Relaxed structures from a DFT study of amorphous Ta36Si14N50

They can include metastable forms and reference structures, such as a clean host or a free molecule. Learned potentials proposed many of the starting structures, and made any amorphous part.

A host's cell (N56Si16Ta40), relaxed in r2SCAN with forces of up to 0.21 eV/Å left:
112
Lattice="11.0577 0.0485 -0.0249 0.0486 11.1863 -0.1734 -0.0242 -0.1724 11.2624" pbc="T T T"
Si 7.672 10.656 -0.006
N 10.189 1.547 0.142
N 4.198 6.021 0.07
N 7.997 6.073 0.135
N 1.907 1.325 0.308
Ta 10.287 10.5 0.31
Ta 5.987 1.582 0.416
N 1.792 4.123 0.413
Ta 9.735 7.379 0.448
N 3.742 8.727 0.528
N 7.305 3.14 0.844
N 1.216 9.788 0.832
Si 2.576 2.758 1.121
Ta 5.315 10.12 1.149
N 4.328 2.736 1.153
Si 8.065 4.666 1.159
N 9.679 4.013 1.547
N 6.281 8.239 1.544
Ta 4.635 7.135 1.657
Ta 8.905 1.883 1.873
N 9.965 8.982 1.906
N 3.482 10.949 1.892
Ta 5.322 4.179 2.203
Ta 2.546 8.875 2.208
Ta 7.881 9.197 2.244
Ta 1.446 0.326 2.502
N 7.096 5.226 2.504
N 9.836 6.458 2.637
Si 6.784 0.516 2.672
N 4.019 5.474 2.738
N 2.353 2.26 2.771
N 1.281 7.477 2.817
Si 10.242 10.739 2.771
Ta 4.401 1.308 3.02
Si 10.306 4.843 2.98
N 10.652 1.6 3.095
Si 10.709 7.876 3.075
N 0.689 4.41 3.824
N 7.894 8.058 3.848
N 8.108 2.534 3.876
N 5.184 3.317 3.935
Ta 2.737 6.506 3.863
Ta 7.937 6.096 4.025
Si 4.023 8.708 4.229
Ta 0.96 2.455 4.329
N 1.794 0.464 4.566
N 10.464 8.669 4.576
Ta 9.236 1.009 4.692
Si 8.904 3.79 4.833
N 4.553 0.871 5.064
Ta 0.443 10.353 5.15
Ta 6.429 2.012 5.194
Si 4.992 4.451 5.223
N 6.281 5.697 5.154
N 7.337 0.057 5.307
Ta 8.441 9.389 5.346
N 3.71 5.49 5.518
N 10.213 2.828 5.604
N 1.385 6.516 5.554
Ta 5.499 10.495 5.862
Ta 0.536 4.539 6.05
N 6.547 8.678 5.975
Ta 5.237 7.218 6.063
N 9.744 11.002 6.127
N 1.797 2.734 6.233
Ta 10.926 7.739 6.309
Ta 2.682 0.902 6.368
N 5.358 3.424 6.558
Ta 7.28 4.503 6.747
Si 2.655 6.165 6.675
N 7.853 2.583 7.026
Si 9.527 5.673 7.01
N 9.165 8.441 7.045
N 1.326 10.859 7.022
N 3.997 10.528 7.153
Ta 7.937 0.594 7.375
N 3.546 7.443 7.367
Ta 2.562 9.2 7.53
N 1.79 5.101 7.652
Ta 9.75 3.098 7.875
Ta 10.451 10.194 7.931
Ta 7.366 8.772 7.956
N 6.478 10.626 7.968
N 0.665 8.165 8.095
N 3.551 1.801 8.154
Ta 1.98 3.198 8.293
Si 6.283 6.443 8.364
Ta 5.106 3.401 8.581
N 9.409 0.863 8.668
N 6.543 4.776 8.919
Ta 0.323 5.946 8.905
Ta 4.864 0.442 8.956
N 0.519 2.352 9.337
N 5.702 7.83 9.32
N 3.485 4.11 9.43
Ta 8.559 5.397 9.362
N 2.853 9.274 9.438
N 6.094 1.949 9.532
N 0.523 10.613 9.811
N 8.942 3.474 9.862
Si 9.118 8.83 9.854
N 1.995 6.573 10.146
Ta 3.879 7.554 10.114
Ta 0.934 8.518 10.067
Ta 8.355 1.665 10.312
Si 0.53 1.053 10.451
N 10.425 5.622 10.632
Si 2.754 5.055 10.698
N 4.663 -0.065 10.831
Ta 10.872 3.757 10.815
Ta 7.077 7.681 10.895
Ta 2.756 10.461 11.08

A host's cell (N56Si16Ta40), relaxed in r2SCAN with forces of up to 0.23 eV/Å left:
112
Lattice="10.9999 0.1486 -0.1137 0.1466 11.0751 -0.1838 -0.1111 -0.1854 11.3589" pbc="T T T"
N 8.375 6.043 -0.081
Si 10.173 2.533 0.05
N 5.039 2.143 0.17
N 7.594 0.652 0.275
N 0.871 2.598 0.344
Si 2.104 3.82 0.302
N 4.57 5.161 0.306
N 1.458 5.397 0.333
N 9.589 9.689 0.271
Ta 0.523 8.809 0.557
Ta 5.828 9.091 0.666
Ta 8.661 7.858 0.773
N 2.801 0.523 1.007
Si 6.274 1.316 1.08
Ta 8.227 4.262 1.102
Ta 3.514 6.9 1.07
N 4.081 8.742 1.518
Ta 9.537 0.358 1.559
N 9.379 2.492 1.575
Ta 5.018 3.922 1.713
N 1.711 7.72 1.768
N 5.636 11.074 1.809
N 2.934 3.455 1.857
N 6.649 5.312 1.869
N 9.728 4.952 2.022
Ta 0.297 6.085 2.05
N 7.295 8.867 2.049
N 6.74 2.692 2.076
N 9.956 7.726 2.327
Ta 1.613 1.986 2.417
Ta 3.712 10.437 2.44
Si 0.569 10.487 2.888
N 8.098 0.436 2.962
Ta 6.937 7.004 2.984
Ta 10.31 3.406 3.221
Si 4.482 5.938 3.359
N 1.906 0.254 3.458
Ta 6.655 10.278 3.494
Si 7.35 1.973 3.588
Ta 2.223 7.201 3.789
Ta 2.53 4.261 3.891
N 2.991 9.064 4.008
N 5.993 8.457 4.193
N 4.68 10.863 4.218
N 1.065 2.698 4.317
Ta 10.013 8.015 4.32
N 8.87 2.422 4.442
N 0.144 9.727 4.43
Ta 9.332 0.083 4.541
N 3.83 2.481 4.594
Si 0.242 5.568 4.586
N 8.154 6.751 4.597
N 8.436 9.581 4.723
Ta 2.817 0.739 5.305
Ta 5.584 1.391 5.287
Si 6.067 4.154 5.393
Ta 4.456 8.961 5.45
Ta 4.09 6.041 5.778
Ta 1.514 9.126 5.801
Ta 7.363 8.177 5.879
N 2.761 7.565 6.009
Si 8.766 2.415 6.244
Ta 0.82 3.554 6.24
Ta 9.192 5.721 6.235
N 2.581 4.756 6.331
N 6.061 10.343 6.257
N 9.741 0.9 6.453
Ta 3.889 3.249 6.512
N 7.328 4.589 6.539
N 5.5 7.351 6.558
N 3.17 10.368 6.617
N 2.13 2.006 6.726
N 9.821 3.759 6.665
Ta 1.325 6.367 7.033
Ta 7.648 -0.006 7.19
Ta 9.814 8.474 7.362
N 8.036 7.05 7.483
N 0.538 9.633 7.479
Ta 6.566 2.745 7.725
N 10.467 6.608 7.679
Ta 4.751 0.386 7.846
Ta 6.279 5.886 7.797
Si 10.535 0.184 7.85
N 4.452 2.441 8.317
N 9.298 10.426 8.284
N 0.825 3.627 8.443
N 6.655 0.717 8.659
Ta 2.227 9.87 8.731
Ta 2.159 2.188 8.779
Ta 9.97 3.936 8.755
N 0.668 0.813 8.947
N 1.824 6.336 9.027
N 3.624 8.422 8.994
Si 5.081 9.359 9.18
N 4.759 5.78 9.256
Ta 8.985 6.436 9.318
N 3.032 0.507 9.661
Si 7.475 4.02 9.66
Si 3.389 6.863 9.723
Si 7.046 8.234 9.835
Ta 4.828 3.791 9.907
N 2.883 3.332 10.244
Si 0.612 5.846 10.221
Ta 8.504 10.483 10.188
N 1.297 9.308 10.336
N 9.074 3.437 10.534
N 5.025 10.234 10.695
N 10.527 7.19 10.819
N 10.025 0.705 10.912
Ta 1.066 0.262 11.072
Ta 6.211 6.035 11.1
Si 3.933 0.556 11.152

A host's cell (N56Si16Ta40), relaxed in r2SCAN with forces of up to 0.27 eV/Å left:
112
Lattice="11.2635 -0.2736 -0.1583 -0.2739 11.0215 -0.2031 -0.1603 -0.2069 11.0381" pbc="T T T"
N 3.141 9.685 -0.121
N 8.851 10.134 -0.139
N 9.302 4.097 -0.037
N 10.896 8.385 -0.034
N 7.535 1.713 0.324
Ta -0.112 5.265 0.29
N 1.818 6.837 0.262
N 4.823 1.077 0.435
N 10.356 1.418 0.453
Si 8.826 0.673 0.787
Ta 3.642 7.879 0.975
Ta 3.023 4.968 1.086
Ta 9.086 8.077 1.083
Si 0.755 7.9 1.247
N 5.922 10.089 1.18
Ta 6.089 6.146 1.413
N 6.84 4.192 1.629
N 1.072 4.404 1.628
N 10.545 6.474 1.597
Ta 3.036 10.841 1.569
Ta 8.787 5.132 1.711
Ta 6.26 0.963 1.877
Si 6.594 8.656 1.908
N 1.958 1.356 2.207
Ta 0.159 2.445 2.224
N 8.326 0.357 2.41
N 10.235 9.262 2.489
N 2.951 6.579 2.554
N 3.805 9.19 2.55
N 9.607 3.315 2.684
N 3.512 3.84 2.834
Ta 0.509 10.839 2.99
N 4.557 0.83 3.209
Ta 5.51 3.968 3.221
N 6.788 2.328 3.409
Ta 10.538 7.33 3.449
Ta 2.197 8.372 3.476
Ta 8.551 9.767 3.453
N 10.691 0.987 3.564
N 5.833 5.898 3.585
Ta 3.037 2.157 3.73
Ta 2.02 5.324 3.733
N 6.607 9.024 3.673
N 8.965 5.635 3.802
Ta 8.649 1.753 3.922
N 0.841 3.491 4.048
Ta 7.558 6.967 3.975
Ta 4.829 9.995 4.2
Ta 10.369 4.172 4.277
N 0.332 6.09 4.556
N 9.149 8.121 4.788
Ta 5.819 1.751 5.147
N 5.517 3.795 5.408
N 0.524 8.54 5.352
Si 1.165 10.246 5.421
Ta 0.553 1.887 5.458
N 9.724 2.759 5.479
N 3.007 5.368 5.518
Si 3.709 8.132 5.518
N 2.516 2.664 5.645
Ta 5.16 5.763 5.631
Si 7.822 -0.014 5.669
N 4.396 0.337 5.88
N 6.828 7.022 5.963
Si 10.244 8.105 6.072
Ta 1.543 6.903 6.277
Si 5.889 8.465 6.299
Si 2.454 4.129 6.619
Ta 3.059 1.257 7.001
Ta 8.462 2.173 6.997
N 1.009 4.957 7.047
N 10.54 6.728 7.069
N 1.725 10.452 7.062
N 6.351 1.708 7.189
N 10.01 9.35 7.155
Ta 5.771 -0.259 7.507
N 0.928 1.935 7.516
Ta 5.804 3.662 7.555
N 4.844 5.67 7.688
Ta 8.219 10.224 7.74
Si 10.893 5.137 7.761
N 3.358 3.483 7.921
N 9.7 3.891 8.01
Ta 4.028 7.617 8.028
Ta 6.781 6.53 8.132
Si 8.072 4.473 8.167
N 2.028 7.41 8.227
Ta 0.036 0.206 8.282
N 9.405 0.961 8.385
N 4.108 9.603 8.407
N 8.205 8.272 8.614
N 3.591 1.066 8.999
Ta 10.233 7.804 8.966
Ta 2.268 10.214 9.072
N 6.623 10.399 9.055
N 0.368 9.51 9.212
Ta 1.742 2.471 9.302
N -0.056 6.144 9.483
N 5.493 3.106 9.602
Ta 4.184 4.916 9.559
Si 1.809 6.297 9.565
Ta 9.872 2.518 9.674
N 0.386 3.6 10.048
N 1.264 0.731 10.135
Si 7.476 8.932 10.074
Si 4.299 2.022 10.266
Si 5.442 7.294 10.265
Ta 5.071 9.933 10.26
Si 7.673 6.312 10.533
N 3.182 3.281 10.749
Ta 10.82 10.257 10.679
Ta 7.117 3.351 10.799

A host's cell (N56Si16Ta40), relaxed in r2SCAN with forces of up to 0.27 eV/Å left:
112
Lattice="10.7636 0.2143 0.0063 0.2083 11.085 0.1058 0.0055 0.1071 11.3319" pbc="T T T"
N 2.913 5.88 0.088
N 0.6 8.505 0.146
N 0.212 1.345 0.226
N 4.593 3.706 0.188
Ta 1.2 4.889 0.247
Si 8.267 5.692 0.241
N 5.501 1.004 0.508
Ta 2.225 1.857 0.493
Ta 4.553 7.098 0.497
N 2.585 10.692 0.698
Ta 9.262 8.274 0.927
N 9.231 10.401 0.864
Ta 0.569 10.399 0.957
Si 8.168 2.26 1.613
N 1.296 3.356 1.618
Ta 6.257 8.987 1.689
Si 4.608 4.213 1.83
N 5.293 5.783 1.901
Si 9.959 5.955 1.884
N 3.172 7.976 1.95
Ta 1.073 7.621 2.148
N 3.356 1.651 2.223
Si 2.973 9.764 2.24
N 4.71 10.197 2.183
Ta 10.609 2.176 2.334
Ta 5.385 0.893 2.528
Ta 7.224 6.373 2.522
N 8.041 8.613 2.638
Ta 8.836 10.857 2.82
N 5.474 3.113 2.896
Si 7.138 3.748 3.037
N 3.337 4.68 2.976
Ta 1.189 4.657 3.269
Ta 3.906 6.665 3.288
Si 2.192 1.176 3.435
N 10.193 3.592 3.813
Ta 0.885 10.263 3.833
N 5.697 7.663 3.886
Ta 9.625 7.829 3.909
N 9.997 0.936 3.961
Si 9.034 4.933 3.993
N 7.055 11.236 4.056
N 1.903 2.722 4.332
Ta 3.858 3.12 4.346
N 8.126 6.439 4.425
Ta 7.078 9.178 4.474
N 4.4 1.141 4.575
N 9.34 9.713 4.561
Ta 8.848 2.311 4.832
Ta 1.544 7.394 5.05
N 1.634 5.296 5.205
N 3.591 6.988 5.292
N 1.867 9.439 5.491
Si 5.033 7.863 5.581
N 5.27 9.622 5.65
Ta 0.355 3.759 5.767
Ta 3.442 10.875 5.83
Ta 6.171 0.485 5.862
N 4.326 4.105 5.91
N 10.426 7.552 5.867
N 7.128 2.348 6.131
Ta 8.735 6.186 6.365
N 10.09 2.239 6.527
Ta 9.347 9.463 6.528
N 2.013 0.954 6.668
N 7.141 4.955 6.695
Ta 2.879 5.439 6.791
Ta 5.782 3.581 7.187
N 5.429 7.358 7.213
Ta 6.806 9.04 7.222
N 8.116 10.96 7.161
Si 0.419 0.919 7.265
N 4.532 0.919 7.281
N 10.129 5.013 7.315
Si 1.602 9.269 7.279
N 1.977 3.605 7.373
Ta 8.536 3.457 7.507
N 10.934 10.549 7.532
N 3.264 9.53 7.577
Ta 0.417 6.696 7.828
Ta 2.944 1.937 8.267
Ta 6.581 6.119 8.331
Si 8 1.033 8.358
Si 8.627 7.675 8.527
N 2.961 6.491 8.589
Si 5.48 10.876 8.572
N 4.384 3.353 8.74
N 1.057 8.437 8.746
Ta 4.37 8.452 8.72
N 0.847 1.551 8.823
Ta 0.661 4.028 8.835
N 6.971 3.886 9.086
N 6.474 0.858 9.244
N 9.653 3.334 9.54
N 9.122 0.529 9.645
Ta 10.417 9.763 9.683
Ta 3.973 5.147 9.797
N 0.523 5.856 9.801
Si 10.329 1.757 9.985
N 5.471 6.533 10.056
N 8.924 8.615 10.12
N 3.549 1.337 10.166
Ta 5.471 2.538 10.35
N 1.946 3.571 10.349
Si 8.186 3.832 10.346
Ta 1.927 7.505 10.331
Ta 7.012 7.885 10.575
N 3.585 8.712 10.58
N 6.345 9.846 11.101
Ta 4.394 10.685 11.084
Ta 7.382 0.291 11.231
N 7.564 2.512 11.273
